Relaxed surfaces of SrO2 (Cmcm)

Miller indices refer to the conventional cell with roughly a = 3.8 Å, b = 6.5 Å, c = 14.8 Å. A slab's termination, or an adsorbate's site, needn't be the most stable one. Unless it was free, the lattice is the bulk crystal's, which may come from another functional.

A (110) slab (32 O and 16 Sr atoms), relaxed in r2SCAN with the first 22 atoms held:
48
Lattice="3.8396 0 0 0 14.8828 0 0 0 28.8788" pbc="T T F"
O 3.642 9.98 12.138
O 3.642 12.344 12.138
Sr 3.741 1.44 12.197
Sr 3.741 6.001 12.197
O 0.507 11.162 12.557
O 1.175 3.721 12.953
Sr 1.781 8.882 13.312
Sr 1.781 13.442 13.312
O 1.88 2.539 13.371
O 1.88 4.902 13.371
O 3.681 0 14.439
O 3.681 7.441 14.439
O 1.643 9.98 15.508
O 1.643 12.344 15.508
Sr 1.742 1.44 15.567
Sr 1.742 6.001 15.567
O 2.348 11.162 15.926
O 3.016 3.721 16.322
O 3.72 2.539 16.74
O 3.72 4.902 16.74
Sr 3.622 8.882 16.682
Sr 3.622 13.442 16.682
O 3.743 7.331 8.445
O 3.733 4.3 8.642
O 1.848 12.769 8.691
Sr 1.827 6.121 8.92
O 1.877 10.535 9.129
Sr 1.819 2.658 9.261
O 3.741 1.381 9.682
O 1.778 11.79 9.657
Sr 3.794 9.043 9.882
Sr 3.761 13.923 9.975
O 3.73 4.462 10.102
O 1.84 7.458 11.232
O 1.845 14.826 11.456
O 1.678 7.385 17.422
O 1.683 0.017 17.647
O 3.632 11.903 18.777
Sr 3.601 6.481 18.904
Sr 3.569 1.602 18.997
O 1.745 4.348 19.222
O 3.622 8.822 19.196
Sr 1.704 10.099 19.618
O 1.646 3.094 19.75
Sr 1.696 13.562 19.959
O 1.675 5.328 20.188
O 3.629 11.741 20.237
O 3.62 14.772 20.434
